Relaxed structures from a DFT study of Mo(CO)6 adsorbed on TiN(111), with a full layer of O in the places of the next N, and H on one O in three

They can include metastable forms and reference structures, such as a clean host or a free molecule. Learned potentials proposed many of the starting structures, and made any amorphous part.

A slab (C6H4MoN36O30Ti48), relaxed in r2SCAN+rVV10 with the first 48 atoms held:
125
Lattice="10.3475 0 0 -5.1737 8.9612 0 0 0 31" pbc="T T F"
O 1.725 0 5
O 6.898 0 5
O -0.862 1.494 5
O 4.311 1.494 5
O 1.725 2.987 5
O 6.898 2.987 5
O -0.862 4.481 5
O 4.311 4.481 5
O -3.449 5.974 5
O 1.725 5.974 5
O -0.862 7.468 5
O 4.311 7.468 5
Ti 3.449 0 5.95
Ti 8.623 0 5.95
Ti 0.862 1.494 5.95
Ti 6.036 1.494 5.95
Ti -1.725 2.987 5.95
Ti 3.449 2.987 5.95
Ti 0.862 4.481 5.95
Ti 6.036 4.481 5.95
Ti -1.725 5.974 5.95
Ti 3.449 5.974 5.95
Ti -4.311 7.468 5.95
Ti 0.862 7.468 5.95
N 0 0 7.17
N 5.174 0 7.17
N 2.587 1.494 7.17
N 7.761 1.494 7.17
N 0 2.987 7.17
N 5.174 2.987 7.17
N -2.587 4.481 7.17
N 2.587 4.481 7.17
N 0 5.974 7.17
N 5.174 5.974 7.17
N -2.587 7.468 7.17
N 2.587 7.468 7.17
Ti 1.725 0 8.389
Ti 6.898 0 8.389
Ti -0.862 1.494 8.389
Ti 4.311 1.494 8.389
Ti 1.725 2.987 8.389
Ti 6.898 2.987 8.389
Ti -0.862 4.481 8.389
Ti 4.311 4.481 8.389
Ti -3.449 5.974 8.389
Ti 1.725 5.974 8.389
Ti -0.862 7.468 8.389
Ti 4.311 7.468 8.389
N 0.861 1.497 9.616
N 6.035 1.498 9.616
N -1.72 2.987 9.616
N 3.454 2.987 9.616
N 0.861 4.476 9.613
N 6.033 4.477 9.614
N -1.727 5.978 9.615
N 3.448 5.978 9.616
N -4.308 7.468 9.616
N 0.867 7.469 9.615
N -1.727 8.958 9.614
N 3.447 8.958 9.614
Ti 5.173 0 10.837
Ti 2.586 1.492 10.839
Ti 7.76 1.493 10.839
Ti 2.588 4.479 10.837
Ti 7.759 4.478 10.837
Ti -0.001 5.973 10.834
Ti 5.172 5.974 10.839
Ti -5.174 8.96 10.84
Ti 0.001 2.988 10.858
Ti 5.175 2.99 10.858
Ti -2.587 7.47 10.858
Ti 2.589 7.471 10.858
N -0.858 1.501 12.07
N 4.316 1.502 12.069
N 1.712 2.987 12.069
N 6.885 2.987 12.071
N -0.856 4.469 12.067
N 4.318 4.47 12.071
N -3.445 5.982 12.068
N 1.73 5.982 12.065
N -0.875 7.468 12.066
N 4.299 7.468 12.071
N -3.443 8.951 12.071
N 1.731 8.951 12.069
Ti -1.683 5.904 13.246
Ti 0.781 7.469 13.246
Ti 3.489 0.071 13.258
Ti 8.664 0.07 13.26
Ti 0.902 1.424 13.252
Ti 6.078 1.423 13.25
Ti 3.367 2.988 13.251
Ti 8.543 2.987 13.25
Ti 0.904 4.553 13.255
Ti 6.078 4.554 13.258
Ti 3.491 5.905 13.25
Ti 5.956 7.47 13.252
O 2.585 1.49 14.278
O 7.76 1.491 14.278
O 2.584 4.478 14.273
O 7.76 4.479 14.272
O -0.001 5.971 14.268
O 5.172 5.972 14.278
O -0.001 8.957 14.272
O 5.172 8.959 14.288
O -0.002 2.991 14.368
O 5.172 2.984 14.384
O -2.583 7.461 14.367
O 2.579 7.461 14.367
H -0.003 3.002 15.332
H 5.169 2.978 15.346
H -2.571 7.437 15.331
H 2.55 7.444 15.331
O 0.008 2.55 17.248
O -2.961 7.523 17.251
O 2.826 7.613 17.265
C -0.007 1.597 17.88
C -3.778 8.016 17.881
C 3.664 8.074 17.891
Mo 5.137 8.884 19.056
C 1.444 0.732 20.237
C 8.876 0.796 20.247
C 5.105 7.201 20.241
O 2.266 1.18 20.888
O 8.079 1.279 20.904
O 5.086 6.265 20.893

A slab (C6H4MoN36O30Ti48), relaxed in r2SCAN+rVV10 with the first 48 atoms held:
125
Lattice="10.3475 0 0 -5.1737 8.9612 0 0 0 31" pbc="T T F"
O 1.725 0 5
O 6.898 0 5
O -0.862 1.494 5
O 4.311 1.494 5
O 1.725 2.987 5
O 6.898 2.987 5
O -0.862 4.481 5
O 4.311 4.481 5
O -3.449 5.974 5
O 1.725 5.974 5
O -0.862 7.468 5
O 4.311 7.468 5
Ti 3.449 0 5.95
Ti 8.623 0 5.95
Ti 0.862 1.494 5.95
Ti 6.036 1.494 5.95
Ti -1.725 2.987 5.95
Ti 3.449 2.987 5.95
Ti 0.862 4.481 5.95
Ti 6.036 4.481 5.95
Ti -1.725 5.974 5.95
Ti 3.449 5.974 5.95
Ti -4.311 7.468 5.95
Ti 0.862 7.468 5.95
N 0 0 7.17
N 5.174 0 7.17
N 2.587 1.494 7.17
N 7.761 1.494 7.17
N 0 2.987 7.17
N 5.174 2.987 7.17
N -2.587 4.481 7.17
N 2.587 4.481 7.17
N 0 5.974 7.17
N 5.174 5.974 7.17
N -2.587 7.468 7.17
N 2.587 7.468 7.17
Ti 1.725 0 8.389
Ti 6.898 0 8.389
Ti -0.862 1.494 8.389
Ti 4.311 1.494 8.389
Ti 1.725 2.987 8.389
Ti 6.898 2.987 8.389
Ti -0.862 4.481 8.389
Ti 4.311 4.481 8.389
Ti -3.449 5.974 8.389
Ti 1.725 5.974 8.389
Ti -0.862 7.468 8.389
Ti 4.311 7.468 8.389
N 0.861 1.498 9.616
N 6.034 1.497 9.616
N -1.72 2.988 9.616
N 3.454 2.987 9.616
N 0.86 4.477 9.613
N 6.034 4.477 9.614
N -1.727 5.978 9.616
N 3.448 5.978 9.615
N -4.308 7.468 9.616
N 0.866 7.468 9.615
N -1.727 8.958 9.614
N 3.447 8.958 9.613
Ti 0 0 10.838
Ti 2.586 1.493 10.84
Ti 7.761 1.493 10.838
Ti -2.587 4.48 10.84
Ti 2.587 4.479 10.838
Ti -0.001 5.974 10.837
Ti 5.173 5.973 10.838
Ti -0.001 8.96 10.838
Ti 0.002 2.99 10.857
Ti 5.176 2.988 10.856
Ti -2.587 7.47 10.856
Ti 2.588 7.47 10.855
N -0.857 1.503 12.069
N 4.315 1.501 12.069
N 1.713 2.987 12.07
N 6.887 2.988 12.07
N -0.857 4.47 12.07
N 4.319 4.468 12.07
N -3.445 5.981 12.069
N 1.729 5.983 12.065
N -0.877 7.468 12.069
N 4.298 7.468 12.067
N -3.443 8.951 12.07
N 1.731 8.95 12.067
Ti 6.077 1.425 13.246
Ti 3.489 5.906 13.247
Ti 0.783 7.469 13.246
Ti 5.956 7.468 13.246
Ti 3.49 0.07 13.261
Ti 8.663 0.07 13.255
Ti 0.902 1.425 13.254
Ti 3.369 2.988 13.254
Ti 8.543 2.987 13.254
Ti 0.903 4.551 13.252
Ti 6.076 4.551 13.261
Ti -1.684 5.906 13.254
O 2.586 1.491 14.274
O 7.762 1.488 14.27
O 2.588 4.481 14.269
O 7.759 4.478 14.274
O -0.001 5.975 14.269
O 5.169 5.97 14.269
O -0.002 8.955 14.269
O 5.169 8.96 14.27
O 0.002 2.991 14.386
O 5.176 2.978 14.386
O -2.596 7.465 14.386
O 2.585 7.464 14.382
H 5.195 2.932 15.348
H 0.023 3.027 15.348
H -2.644 7.458 15.348
H 2.576 7.454 15.35
O 1.12 4.945 16.848
O 6.317 0.966 16.871
O 5.413 7.449 16.878
C 6.834 0.034 17.274
C 1.649 5.869 17.254
C 4.348 7.438 17.282
Mo 2.541 7.422 18.3
C 3.355 5.977 19.495
C 0.874 7.412 19.483
C 3.356 8.84 19.527
O 8.979 0.661 20.227
O 3.803 5.179 20.178
O -0.046 7.404 20.159

A slab (C6H4MoN36O30Ti48), relaxed in r2SCAN+rVV10 with the first 48 atoms held:
125
Lattice="10.3475 0 0 -5.1737 8.9612 0 0 0 31" pbc="T T F"
O 1.725 0 5
O 6.898 0 5
O -0.862 1.494 5
O 4.311 1.494 5
O 1.725 2.987 5
O 6.898 2.987 5
O -0.862 4.481 5
O 4.311 4.481 5
O -3.449 5.974 5
O 1.725 5.974 5
O -0.862 7.468 5
O 4.311 7.468 5
Ti 3.449 0 5.95
Ti 8.623 0 5.95
Ti 0.862 1.494 5.95
Ti 6.036 1.494 5.95
Ti -1.725 2.987 5.95
Ti 3.449 2.987 5.95
Ti 0.862 4.481 5.95
Ti 6.036 4.481 5.95
Ti -1.725 5.974 5.95
Ti 3.449 5.974 5.95
Ti -4.311 7.468 5.95
Ti 0.862 7.468 5.95
N 0 0 7.17
N 5.174 0 7.17
N 2.587 1.494 7.17
N 7.761 1.494 7.17
N 0 2.987 7.17
N 5.174 2.987 7.17
N -2.587 4.481 7.17
N 2.587 4.481 7.17
N 0 5.974 7.17
N 5.174 5.974 7.17
N -2.587 7.468 7.17
N 2.587 7.468 7.17
Ti 1.725 0 8.389
Ti 6.898 0 8.389
Ti -0.862 1.494 8.389
Ti 4.311 1.494 8.389
Ti 1.725 2.987 8.389
Ti 6.898 2.987 8.389
Ti -0.862 4.481 8.389
Ti 4.311 4.481 8.389
Ti -3.449 5.974 8.389
Ti 1.725 5.974 8.389
Ti -0.862 7.468 8.389
Ti 4.311 7.468 8.389
N 0.86 1.497 9.616
N 6.035 1.498 9.615
N -1.72 2.988 9.616
N 3.453 2.988 9.616
N 0.861 4.477 9.614
N 6.034 4.478 9.614
N -1.726 5.978 9.616
N 3.448 5.978 9.616
N -4.308 7.468 9.616
N 0.867 7.468 9.615
N -1.727 8.958 9.613
N 3.447 8.958 9.613
Ti 2.585 1.494 10.836
Ti 7.761 1.493 10.837
Ti -2.587 4.48 10.839
Ti 2.587 4.479 10.839
Ti -0.001 5.972 10.836
Ti 5.173 5.973 10.84
Ti 0 8.96 10.833
Ti 5.173 8.96 10.839
Ti 0.001 2.99 10.858
Ti 5.175 2.99 10.858
Ti -2.587 7.47 10.858
Ti 2.589 7.469 10.858
N -0.857 1.502 12.069
N 4.316 1.502 12.065
N 1.711 2.987 12.07
N 6.886 2.988 12.069
N -0.856 4.469 12.07
N 4.318 4.471 12.071
N -3.445 5.982 12.07
N 1.73 5.982 12.068
N -0.875 7.468 12.066
N 4.3 7.468 12.071
N -3.443 8.95 12.069
N 1.731 8.95 12.066
Ti 6.078 1.423 13.247
Ti 3.369 2.989 13.249
Ti -1.684 5.905 13.249
Ti 0.781 7.469 13.247
Ti 3.491 0.072 13.255
Ti 8.664 0.07 13.257
Ti 0.904 1.422 13.251
Ti 8.54 2.988 13.251
Ti 0.904 4.553 13.258
Ti 6.076 4.552 13.261
Ti 3.491 5.906 13.253
Ti 5.956 7.468 13.253
O 2.587 1.49 14.272
O 7.758 1.49 14.272
O 2.586 4.478 14.278
O 7.758 4.479 14.278
O -0.001 5.973 14.272
O 5.172 5.971 14.288
O -0.002 8.959 14.268
O 5.171 8.958 14.278
O -0.002 2.984 14.384
O 5.172 2.977 14.368
O -2.582 7.469 14.367
O 2.579 7.469 14.367
H 5.157 2.944 15.331
H -0.005 2.978 15.346
H -2.562 7.461 15.331
H 2.56 7.479 15.331
O -2.846 7.089 17.239
O 5.013 3.279 17.266
O 2.933 7.331 17.252
C 5.061 4.234 17.893
C -3.699 6.663 17.869
C 3.741 6.819 17.878
Mo 5.154 5.918 19.051
C 6.566 5.013 20.245
C 5.251 7.617 20.211
C 3.658 5.175 20.255
O 5.306 8.562 20.846
O 7.35 4.51 20.904
O 2.828 4.764 20.921

A slab (C6H4MoN36O30Ti48), relaxed in r2SCAN+rVV10 with the first 48 atoms held:
125
Lattice="10.3475 0 0 -5.1737 8.9612 0 0 0 31" pbc="T T F"
O 1.725 0 5
O 6.898 0 5
O -0.862 1.494 5
O 4.311 1.494 5
O 1.725 2.987 5
O 6.898 2.987 5
O -0.862 4.481 5
O 4.311 4.481 5
O -3.449 5.974 5
O 1.725 5.974 5
O -0.862 7.468 5
O 4.311 7.468 5
Ti 3.449 0 5.95
Ti 8.623 0 5.95
Ti 0.862 1.494 5.95
Ti 6.036 1.494 5.95
Ti -1.725 2.987 5.95
Ti 3.449 2.987 5.95
Ti 0.862 4.481 5.95
Ti 6.036 4.481 5.95
Ti -1.725 5.974 5.95
Ti 3.449 5.974 5.95
Ti -4.311 7.468 5.95
Ti 0.862 7.468 5.95
N 0 0 7.17
N 5.174 0 7.17
N 2.587 1.494 7.17
N 7.761 1.494 7.17
N 0 2.987 7.17
N 5.174 2.987 7.17
N -2.587 4.481 7.17
N 2.587 4.481 7.17
N 0 5.974 7.17
N 5.174 5.974 7.17
N -2.587 7.468 7.17
N 2.587 7.468 7.17
Ti 1.725 0 8.389
Ti 6.898 0 8.389
Ti -0.862 1.494 8.389
Ti 4.311 1.494 8.389
Ti 1.725 2.987 8.389
Ti 6.898 2.987 8.389
Ti -0.862 4.481 8.389
Ti 4.311 4.481 8.389
Ti -3.449 5.974 8.389
Ti 1.725 5.974 8.389
Ti -0.862 7.468 8.389
Ti 4.311 7.468 8.389
N 0.86 1.498 9.616
N 6.034 1.497 9.616
N -1.72 2.987 9.616
N 3.453 2.987 9.616
N 0.86 4.477 9.613
N 6.034 4.476 9.613
N -1.726 5.978 9.616
N 3.447 5.978 9.616
N -4.308 7.468 9.616
N 0.867 7.468 9.616
N -1.726 8.958 9.614
N 3.447 8.958 9.614
Ti 0 0 10.839
Ti 2.585 1.493 10.839
Ti 7.76 1.493 10.839
Ti 2.586 4.48 10.839
Ti 7.76 4.479 10.837
Ti 0 5.974 10.838
Ti 5.173 5.973 10.837
Ti 0 8.96 10.838
Ti 0.001 2.989 10.857
Ti 5.174 2.988 10.856
Ti -2.586 7.47 10.855
Ti 2.588 7.47 10.857
N -0.857 1.502 12.069
N 4.316 1.501 12.069
N 1.711 2.987 12.07
N 6.885 2.986 12.069
N -0.856 4.47 12.068
N 4.318 4.468 12.069
N -3.446 5.981 12.066
N 1.73 5.983 12.069
N -0.874 7.468 12.068
N 4.299 7.468 12.069
N 1.732 8.95 12.07
N -3.443 8.951 12.069
Ti 8.542 2.988 13.25
Ti -1.685 5.907 13.245
Ti 5.958 7.468 13.246
Ti 3.489 0.069 13.256
Ti 8.664 0.071 13.258
Ti 0.902 1.425 13.254
Ti 6.077 1.423 13.251
Ti 3.368 2.987 13.251
Ti 6.076 4.55 13.258
Ti 0.903 4.552 13.258
Ti 3.49 5.905 13.25
Ti 0.783 7.468 13.253
O 2.583 1.488 14.271
O 7.759 1.491 14.272
O 2.585 4.478 14.272
O 7.755 4.481 14.268
O -0.003 5.974 14.271
O 5.176 5.969 14.268
O -5.173 8.958 14.271
O -0.002 8.955 14.27
O -0.005 2.99 14.385
O 5.169 2.979 14.386
O -2.589 7.462 14.385
O 2.592 7.464 14.386
H 5.149 2.945 15.348
H -0.032 3.025 15.347
H 2.631 7.459 15.348
H -2.596 7.44 15.353
O -1.144 4.844 16.838
O 3.957 0.815 16.925
O 4.865 7.367 16.868
C -1.702 5.746 17.255
C 5.927 7.322 17.281
C -1.736 8.848 17.335
Mo -2.63 7.26 18.325
C 6.878 5.773 19.45
C -0.988 7.218 19.543
C -3.463 8.639 19.584
O 6.414 4.949 20.089
O -0.084 7.192 20.239
O 1.253 0.436 20.304

A slab (C6H4MoN36O30Ti48), relaxed in rev-vdW-DF2 with the first 48 atoms held:
125
Lattice="10.362 0 0 -5.181 8.9737 0 0 0 31.0434" pbc="T T F"
O 1.727 0 5.007
O 6.908 0 5.007
O -0.863 1.496 5.007
O 4.317 1.496 5.007
O 1.727 2.991 5.007
O 6.908 2.991 5.007
O -0.863 4.487 5.007
O 4.317 4.487 5.007
O -3.454 5.982 5.007
O 1.727 5.982 5.007
O -0.863 7.479 5.007
O 4.317 7.479 5.007
Ti 3.454 0 5.958
Ti 8.635 0 5.958
Ti 0.863 1.496 5.958
Ti 6.045 1.496 5.958
Ti -1.727 2.991 5.958
Ti 3.454 2.991 5.958
Ti 0.863 4.487 5.958
Ti 6.045 4.487 5.958
Ti -1.727 5.982 5.958
Ti 3.454 5.982 5.958
Ti -4.317 7.479 5.958
Ti 0.863 7.479 5.958
N 0 0 7.18
N 5.181 0 7.18
N 2.591 1.496 7.18
N 7.772 1.496 7.18
N 0 2.991 7.18
N 5.181 2.991 7.18
N -2.591 4.487 7.18
N 2.591 4.487 7.18
N 0 5.982 7.18
N 5.181 5.982 7.18
N -2.591 7.479 7.18
N 2.591 7.479 7.18
Ti 1.727 0 8.401
Ti 6.908 0 8.401
Ti -0.863 1.496 8.401
Ti 4.317 1.496 8.401
Ti 1.727 2.991 8.401
Ti 6.908 2.991 8.401
Ti -0.863 4.487 8.401
Ti 4.317 4.487 8.401
Ti -3.454 5.982 8.401
Ti 1.727 5.982 8.401
Ti -0.863 7.479 8.401
Ti 4.317 7.479 8.401
N 0.862 1.499 9.629
N 6.043 1.5 9.629
N -1.723 2.992 9.629
N 3.458 2.991 9.629
N 0.862 4.483 9.627
N 6.042 4.484 9.627
N -1.729 5.987 9.629
N 3.452 5.987 9.629
N -4.314 7.479 9.629
N 0.868 7.479 9.629
N -1.729 8.97 9.627
N 3.452 8.971 9.627
Ti -0.001 5.982 10.849
Ti 0 -0.001 10.855
Ti 5.181 0.001 10.852
Ti 2.59 1.495 10.854
Ti 7.771 1.495 10.853
Ti 0.001 2.993 10.873
Ti 5.182 2.994 10.873
Ti 2.591 4.486 10.851
Ti 7.771 4.485 10.851
Ti 5.18 5.983 10.853
Ti -2.59 7.481 10.873
Ti 2.592 7.481 10.873
N -0.859 1.503 12.084
N 4.322 1.505 12.084
N 1.715 2.991 12.084
N 6.895 2.992 12.085
N -0.857 4.476 12.082
N 4.324 4.476 12.085
N -3.45 5.991 12.082
N 1.732 5.991 12.08
N -0.876 7.479 12.082
N 4.306 7.479 12.085
N -3.448 8.964 12.085
N 1.734 8.964 12.084
Ti 3.494 0.07 13.274
Ti 8.676 0.069 13.277
Ti 0.903 1.427 13.27
Ti 6.086 1.425 13.268
Ti 3.372 2.992 13.268
Ti 8.556 2.992 13.267
Ti 0.905 4.558 13.272
Ti 6.086 4.559 13.274
Ti -1.686 5.913 13.265
Ti 3.495 5.915 13.267
Ti 0.783 7.479 13.265
Ti 5.965 7.48 13.269
O 2.589 1.492 14.303
O 7.771 1.493 14.304
O 2.588 4.485 14.298
O 7.77 4.485 14.298
O -0.001 5.98 14.295
O 5.179 5.981 14.304
O -0.002 8.971 14.298
O 5.179 8.972 14.312
O -0.002 2.995 14.394
O 5.179 2.989 14.409
O -2.587 7.473 14.395
O 2.583 7.472 14.394
H -0.019 3.003 15.369
H 5.177 2.984 15.381
H 2.562 7.442 15.368
H -2.574 7.463 15.369
O -0.211 2.551 17.313
O 2.884 7.462 17.335
O -2.927 7.686 17.332
C -0.171 1.597 17.957
C 3.687 7.981 17.978
C -3.776 8.129 17.973
Mo 5.095 8.903 19.148
C 8.775 0.701 20.335
C 1.325 0.868 20.323
C 5.19 7.236 20.359
O 7.938 1.129 20.996
O 2.111 1.396 20.974
O 5.244 6.308 21.035

A slab (C6H4MoN36O30Ti48), relaxed in vdW-DF2 with the first 48 atoms held:
125
Lattice="10.6041 0 0 -5.3021 9.1834 0 0 0 31.7688" pbc="T T F"
O 1.768 0 5.124
O 7.069 0 5.124
O -0.883 1.531 5.124
O 4.418 1.531 5.124
O 1.768 3.061 5.124
O 7.069 3.061 5.124
O -0.883 4.592 5.124
O 4.418 4.592 5.124
O -3.535 6.122 5.124
O 1.768 6.122 5.124
O -0.883 7.653 5.124
O 4.418 7.653 5.124
Ti 3.534 0 6.098
Ti 8.837 0 6.098
Ti 0.883 1.531 6.098
Ti 6.186 1.531 6.098
Ti -1.768 3.061 6.098
Ti 3.534 3.061 6.098
Ti 0.883 4.592 6.098
Ti 6.186 4.592 6.098
Ti -1.768 6.122 6.098
Ti 3.534 6.122 6.098
Ti -4.418 7.653 6.098
Ti 0.883 7.653 6.098
N 0 0 7.348
N 5.302 0 7.348
N 2.651 1.531 7.348
N 7.953 1.531 7.348
N 0 3.061 7.348
N 5.302 3.061 7.348
N -2.651 4.592 7.348
N 2.651 4.592 7.348
N 0 6.122 7.348
N 5.302 6.122 7.348
N -2.651 7.653 7.348
N 2.651 7.653 7.348
Ti 1.768 0 8.597
Ti 7.069 0 8.597
Ti -0.883 1.531 8.597
Ti 4.418 1.531 8.597
Ti 1.768 3.061 8.597
Ti 7.069 3.061 8.597
Ti -0.883 4.592 8.597
Ti 4.418 4.592 8.597
Ti -3.535 6.122 8.597
Ti 1.768 6.122 8.597
Ti -0.883 7.653 8.597
Ti 4.418 7.653 8.597
N 0.882 1.535 9.853
N 6.184 1.536 9.853
N -1.762 3.062 9.852
N 3.54 3.061 9.853
N 0.882 4.587 9.85
N 6.183 4.588 9.851
N -1.77 6.127 9.852
N 3.533 6.127 9.852
N -4.414 7.654 9.852
N 0.889 7.654 9.852
N -1.77 9.179 9.851
N 3.533 9.18 9.851
Ti 5.302 0 11.096
Ti 2.65 1.53 11.098
Ti 7.953 1.53 11.098
Ti 0.002 3.063 11.133
Ti 5.304 3.064 11.133
Ti 2.653 4.59 11.096
Ti 7.953 4.589 11.096
Ti -0.001 6.122 11.092
Ti 5.301 6.122 11.098
Ti -2.65 7.656 11.133
Ti 2.653 7.657 11.133
Ti -5.301 9.182 11.1
N -0.88 1.537 12.366
N 4.422 1.538 12.366
N 1.758 3.061 12.366
N 7.059 3.061 12.367
N -0.878 4.582 12.363
N 4.424 4.582 12.367
N -3.532 6.129 12.363
N 1.771 6.129 12.361
N -0.894 7.654 12.362
N 4.409 7.654 12.367
N -3.53 9.175 12.367
N 1.773 9.175 12.365
Ti 3.581 0.083 13.586
Ti 8.885 0.081 13.589
Ti 6.235 1.45 13.58
Ti 0.929 1.452 13.581
Ti 3.44 3.062 13.581
Ti 8.744 3.062 13.581
Ti 0.931 4.675 13.585
Ti 6.234 4.677 13.587
Ti -1.719 6.043 13.575
Ti 3.583 6.044 13.578
Ti 0.79 7.655 13.576
Ti 6.094 7.656 13.582
O 2.65 1.528 14.614
O 7.954 1.529 14.614
O -2.652 4.591 14.608
O 2.649 4.591 14.608
O -0.001 6.121 14.604
O 5.301 6.122 14.614
O -0.001 9.181 14.607
O 5.301 9.182 14.624
O -0.001 3.066 14.708
O 5.301 3.06 14.722
O -2.646 7.647 14.706
O 2.643 7.647 14.704
H -0.001 3.069 15.678
H 5.299 3.055 15.692
H -2.626 7.625 15.676
H 2.625 7.625 15.675
O 0.03 2.522 17.664
O -2.939 7.705 17.686
O 3.027 7.689 17.664
C 0.032 1.567 18.309
C -3.774 8.181 18.323
C 3.856 8.171 18.303
Mo 5.332 9.031 19.515
C 9.124 0.696 20.721
C 5.324 7.302 20.721
C 1.506 0.705 20.756
O 2.311 1.166 21.436
O 8.299 1.153 21.378
O 5.318 6.355 21.373
